Relaxed structures from a DFT study of HCOOH adsorbed on Mo(110) precovered with 10.7 F per nm²

They can include metastable forms and reference structures, such as a clean host or a free molecule. Learned potentials proposed many of the starting structures, and made any amorphous part.

A slab (CF12H2Mo64O2), relaxed in rev-vdW-DF2 with the first 32 atoms held:
81
Lattice="10.9074 0 0 -3.6358 10.2836 0 0 0 22.5" pbc="T T F"
Mo 0 0 6
Mo 2.727 0 6
Mo 5.454 0 6
Mo 8.181 0 6
Mo -0.909 2.571 6
Mo 1.818 2.571 6
Mo 4.545 2.571 6
Mo 7.272 2.571 6
Mo -1.818 5.142 6
Mo 0.909 5.142 6
Mo 3.636 5.142 6
Mo 6.363 5.142 6
Mo -2.727 7.713 6
Mo 0 7.713 6
Mo 2.727 7.713 6
Mo 5.454 7.713 6
Mo 0.909 1.285 8.226
Mo 3.636 1.285 8.226
Mo 6.363 1.285 8.226
Mo 9.089 1.285 8.226
Mo 0 3.856 8.226
Mo 2.727 3.856 8.226
Mo 5.454 3.856 8.226
Mo 8.181 3.856 8.226
Mo -0.909 6.427 8.226
Mo 1.818 6.427 8.226
Mo 4.545 6.427 8.226
Mo 7.272 6.427 8.226
Mo -1.818 8.998 8.226
Mo 0.909 8.998 8.226
Mo 3.636 8.998 8.226
Mo 6.363 8.998 8.226
Mo 8.181 0.002 10.438
Mo 1.799 2.564 10.446
Mo 7.241 2.566 10.409
Mo 0.896 5.131 10.417
Mo 6.347 5.126 10.439
Mo 0.011 7.704 10.389
Mo 5.459 7.704 10.439
Mo -0.915 10.274 10.435
Mo -0.878 2.555 10.461
Mo 4.55 2.558 10.524
Mo -1.819 5.144 10.453
Mo 3.646 5.134 10.547
Mo -2.718 7.704 10.499
Mo 2.759 7.712 10.543
Mo -3.607 10.26 10.507
Mo 1.845 10.267 10.53
Mo 9.035 1.347 12.508
Mo 8.199 3.854 12.525
Mo 3.58 1.317 12.602
Mo 2.663 3.903 12.588
Mo 7.231 6.41 12.649
Mo 6.345 9.017 12.604
Mo -0.043 3.841 12.659
Mo -0.712 6.404 12.658
Mo 1.711 6.43 12.671
Mo -1.62 9.011 12.65
Mo 0.83 9.034 12.652
Mo 1.037 1.341 12.777
Mo 6.595 1.314 12.801
Mo 5.561 3.845 12.788
Mo 4.762 6.415 12.785
Mo 3.846 8.972 12.78
F 10.148 0.391 14.016
F 4.644 0.294 14.09
F 3.755 2.869 14.054
F 1.86 7.996 14.127
F 7.618 8.065 14.06
O 8.088 5.101 14.235
F 2.547 5.313 14.189
F 1.775 0.015 14.308
F 0.635 2.714 14.335
F 6.255 2.615 14.367
C -1.443 5.076 14.434
F 5.185 5.11 14.381
F 4.375 7.673 14.374
F 3.537 10.281 14.356
O -1.005 6.419 14.817
H -1.139 4.372 15.223
H -1.764 6.906 15.213

A slab (CF12H2Mo64O2), relaxed in rev-vdW-DF2 with the first 32 atoms held:
81
Lattice="10.9074 0 0 -3.6358 10.2836 0 0 0 22.5" pbc="T T F"
Mo 0 0 6
Mo 2.727 0 6
Mo 5.454 0 6
Mo 8.181 0 6
Mo -0.909 2.571 6
Mo 1.818 2.571 6
Mo 4.545 2.571 6
Mo 7.272 2.571 6
Mo -1.818 5.142 6
Mo 0.909 5.142 6
Mo 3.636 5.142 6
Mo 6.363 5.142 6
Mo -2.727 7.713 6
Mo 0 7.713 6
Mo 2.727 7.713 6
Mo 5.454 7.713 6
Mo 0.909 1.285 8.226
Mo 3.636 1.285 8.226
Mo 6.363 1.285 8.226
Mo 9.089 1.285 8.226
Mo 0 3.856 8.226
Mo 2.727 3.856 8.226
Mo 5.454 3.856 8.226
Mo 8.181 3.856 8.226
Mo -0.909 6.427 8.226
Mo 1.818 6.427 8.226
Mo 4.545 6.427 8.226
Mo 7.272 6.427 8.226
Mo -1.818 8.998 8.226
Mo 0.909 8.998 8.226
Mo 3.636 8.998 8.226
Mo 6.363 8.998 8.226
Mo 1.8 2.562 10.425
Mo 7.268 2.552 10.426
Mo 0.891 5.143 10.423
Mo 6.371 5.125 10.413
Mo 0.004 7.707 10.383
Mo -0.918 10.277 10.434
Mo 4.532 10.268 10.43
Mo -0.89 2.562 10.529
Mo 4.564 2.556 10.497
Mo -1.812 5.137 10.524
Mo 3.64 5.129 10.488
Mo -2.705 7.702 10.491
Mo 2.742 7.707 10.513
Mo 5.449 7.677 10.454
Mo -3.63 10.27 10.514
Mo 1.847 10.267 10.513
Mo 9.067 1.272 12.58
Mo 3.574 1.388 12.602
Mo 5.55 3.807 12.648
Mo 2.671 3.929 12.584
Mo 8.112 3.881 12.617
Mo 1.732 6.478 12.65
Mo -1.612 9.019 12.606
Mo 0.864 9.044 12.616
Mo 6.343 9.033 12.602
Mo 0.138 3.863 12.705
Mo 4.765 6.333 12.677
Mo -0.696 6.426 12.74
Mo 7.251 6.391 12.682
Mo 6.546 1.186 12.759
Mo 1.099 1.34 12.81
Mo 3.833 8.978 12.784
F 3.867 3.01 14.045
F 4.676 0.349 14.06
F 10.2 0.313 14.061
F 9.067 2.726 14.107
F 2.961 5.519 14.057
F 7.475 8.014 14.099
F 2.035 8.075 14.068
F 6.347 2.666 14.259
O 8.087 5.237 14.282
F 4.573 7.647 14.304
F -1.839 10.211 14.317
F 0.75 2.685 14.387
F 3.573 10.282 14.388
C -1.452 5.335 14.527
O -1.104 6.682 14.894
H -1.916 7.184 15.147
H -1.103 4.623 15.287

A slab (CF12H2Mo64O2), relaxed in rev-vdW-DF2 with the first 32 atoms held:
81
Lattice="10.9074 0 0 -3.6358 10.2836 0 0 0 22.5" pbc="T T F"
Mo 0 0 6
Mo 2.727 0 6
Mo 5.454 0 6
Mo 8.181 0 6
Mo -0.909 2.571 6
Mo 1.818 2.571 6
Mo 4.545 2.571 6
Mo 7.272 2.571 6
Mo -1.818 5.142 6
Mo 0.909 5.142 6
Mo 3.636 5.142 6
Mo 6.363 5.142 6
Mo -2.727 7.713 6
Mo 0 7.713 6
Mo 2.727 7.713 6
Mo 5.454 7.713 6
Mo 0.909 1.285 8.226
Mo 3.636 1.285 8.226
Mo 6.363 1.285 8.226
Mo 9.089 1.285 8.226
Mo 0 3.856 8.226
Mo 2.727 3.856 8.226
Mo 5.454 3.856 8.226
Mo 8.181 3.856 8.226
Mo -0.909 6.427 8.226
Mo 1.818 6.427 8.226
Mo 4.545 6.427 8.226
Mo 7.272 6.427 8.226
Mo -1.818 8.998 8.226
Mo 0.909 8.998 8.226
Mo 3.636 8.998 8.226
Mo 6.363 8.998 8.226
Mo 0.875 5.168 10.449
Mo 6.335 5.176 10.445
Mo -2.717 7.702 10.426
Mo 2.726 7.711 10.434
Mo -3.623 10.269 10.413
Mo 1.826 10.275 10.44
Mo 2.718 0.005 10.52
Mo 8.176 0.007 10.464
Mo -0.876 2.558 10.49
Mo 1.813 2.559 10.487
Mo 4.558 2.583 10.47
Mo 7.259 2.559 10.47
Mo -1.789 5.101 10.45
Mo 3.663 5.121 10.456
Mo -0.029 7.724 10.509
Mo 5.426 7.715 10.491
Mo 2.618 3.903 12.546
Mo 8.066 3.884 12.547
Mo 1.934 6.412 12.546
Mo 7.397 6.385 12.538
Mo 6.413 8.983 12.548
Mo 3.705 1.246 12.601
Mo 9.209 1.156 12.64
Mo 6.321 1.335 12.625
Mo 1.01 9.037 12.647
Mo -1.864 9.001 12.699
Mo 3.603 9.017 12.678
Mo 0.74 1.257 12.791
Mo 0.151 3.909 12.777
Mo 5.608 3.905 12.761
Mo -1.053 6.427 12.754
Mo 4.402 6.452 12.784
F 7.552 0.408 14.094
F 3.284 2.699 14.121
F 8.959 2.792 14.071
F 6.509 7.487 14.092
F 1.211 7.486 14.236
F 1.424 0.033 14.337
F 5.925 2.52 14.334
F 4.956 5.135 14.313
F -0.454 5.18 14.316
F -1.388 7.792 14.343
F 0.645 2.602 14.365
F 3.952 7.844 14.358
O 0.517 10.247 14.426
H 0.845 8.305 15.681
C 0.388 10.142 15.67
H 3.719 0.723 16.271
O 0.614 9.043 16.32

A slab (CF12H2Mo64O2), relaxed in rev-vdW-DF2 with the first 32 atoms held:
81
Lattice="10.9074 0 0 -3.6358 10.2836 0 0 0 22.5" pbc="T T F"
Mo 0 0 6
Mo 2.727 0 6
Mo 5.454 0 6
Mo 8.181 0 6
Mo -0.909 2.571 6
Mo 1.818 2.571 6
Mo 4.545 2.571 6
Mo 7.272 2.571 6
Mo -1.818 5.142 6
Mo 0.909 5.142 6
Mo 3.636 5.142 6
Mo 6.363 5.142 6
Mo -2.727 7.713 6
Mo 0 7.713 6
Mo 2.727 7.713 6
Mo 5.454 7.713 6
Mo 0.909 1.285 8.226
Mo 3.636 1.285 8.226
Mo 6.363 1.285 8.226
Mo 9.089 1.285 8.226
Mo 0 3.856 8.226
Mo 2.727 3.856 8.226
Mo 5.454 3.856 8.226
Mo 8.181 3.856 8.226
Mo -0.909 6.427 8.226
Mo 1.818 6.427 8.226
Mo 4.545 6.427 8.226
Mo 7.272 6.427 8.226
Mo -1.818 8.998 8.226
Mo 0.909 8.998 8.226
Mo 3.636 8.998 8.226
Mo 6.363 8.998 8.226
Mo 7.257 2.547 10.42
Mo 1.798 2.568 10.42
Mo 0.902 5.141 10.415
Mo 0.007 7.712 10.373
Mo 5.473 7.69 10.424
Mo -0.929 10.278 10.425
Mo -0.896 2.561 10.535
Mo 4.563 2.556 10.519
Mo -1.812 5.143 10.503
Mo 3.662 5.129 10.515
Mo 6.369 5.131 10.451
Mo -2.721 7.707 10.507
Mo 2.744 7.7 10.474
Mo 4.539 10.249 10.454
Mo -3.633 10.281 10.515
Mo 1.823 10.274 10.51
Mo 9.05 1.325 12.591
Mo 3.547 1.384 12.612
Mo 2.651 3.923 12.6
Mo 8.122 3.854 12.633
Mo 1.738 6.5 12.626
Mo 7.303 6.468 12.649
Mo -1.633 9.022 12.558
Mo 0.856 9.037 12.613
Mo 6.512 1.253 12.748
Mo 0.132 3.884 12.692
Mo -0.698 6.441 12.714
Mo 4.648 6.378 12.653
Mo 3.845 8.872 12.669
Mo 6.291 8.948 12.705
Mo 1.087 1.319 12.799
Mo 5.643 3.749 12.763
F 4.681 0.324 14.039
F 2.942 5.561 14.046
F 10.137 0.285 14.053
F 3.718 2.936 14.097
F 2.054 8.091 14.072
F 8.908 2.678 14.196
O 8.155 5.25 14.228
F 5.423 5.238 14.259
F 7.173 7.877 14.283
F -1.952 10.127 14.301
F 3.617 10.224 14.264
F 6.214 2.51 14.377
F 0.655 2.652 14.366
C -1.386 5.309 14.495
O -1.044 6.654 14.889
H -1.865 7.129 15.168
H -1.07 4.584 15.258

A slab (F12Mo64), relaxed in rev-vdW-DF2 with the first 32 atoms held:
76
Lattice="10.9074 0 0 -3.6358 10.2836 0 0 0 22.5" pbc="T T F"
Mo 0 0 6
Mo 2.727 0 6
Mo 5.454 0 6
Mo 8.181 0 6
Mo -0.909 2.571 6
Mo 1.818 2.571 6
Mo 4.545 2.571 6
Mo 7.272 2.571 6
Mo -1.818 5.142 6
Mo 0.909 5.142 6
Mo 3.636 5.142 6
Mo 6.363 5.142 6
Mo -2.727 7.713 6
Mo 0 7.713 6
Mo 2.727 7.713 6
Mo 5.454 7.713 6
Mo 0.909 1.285 8.226
Mo 3.636 1.285 8.226
Mo 6.363 1.285 8.226
Mo 9.089 1.285 8.226
Mo 0 3.856 8.226
Mo 2.727 3.856 8.226
Mo 5.454 3.856 8.226
Mo 8.181 3.856 8.226
Mo -0.909 6.427 8.226
Mo 1.818 6.427 8.226
Mo 4.545 6.427 8.226
Mo 7.272 6.427 8.226
Mo -1.818 8.998 8.226
Mo 0.909 8.998 8.226
Mo 3.636 8.998 8.226
Mo 6.363 8.998 8.226
Mo 8.169 0.008 10.432
Mo 1.818 2.558 10.431
Mo 7.253 2.587 10.415
Mo -1.812 5.133 10.425
Mo 0.909 5.125 10.418
Mo 6.346 5.142 10.445
Mo -0.008 7.697 10.409
Mo 5.434 7.702 10.443
Mo -0.92 10.259 10.445
Mo -0.867 2.554 10.458
Mo 4.566 2.554 10.539
Mo 8.166 7.711 10.468
Mo -3.612 10.263 10.509
Mo 1.843 10.268 10.536
Mo 3.65 5.125 10.557
Mo 2.744 7.706 10.553
Mo 9.024 1.36 12.507
Mo 8.228 3.919 12.519
Mo -0.827 6.353 12.542
Mo 3.583 1.321 12.612
Mo -0.012 3.824 12.613
Mo 2.678 3.865 12.597
Mo 7.325 6.453 12.566
Mo 6.294 9.024 12.603
Mo 1.697 6.414 12.664
Mo -1.651 8.924 12.708
Mo 0.789 8.986 12.675
Mo 1.047 1.309 12.756
Mo 6.597 1.335 12.799
Mo 5.661 3.915 12.817
Mo 4.715 6.448 12.791
Mo 3.827 8.99 12.78
F 10.168 0.423 13.999
F 4.585 0.26 14.097
F 3.778 2.868 14.069
F 2.723 5.36 14.119
F 7.497 8.063 14.057
F 1.77 7.929 14.159
F 0.67 2.743 14.291
F -1.864 10.274 14.293
F 6.301 2.64 14.378
F 5.301 5.197 14.391
F 4.341 7.701 14.382
F 3.479 10.279 14.353
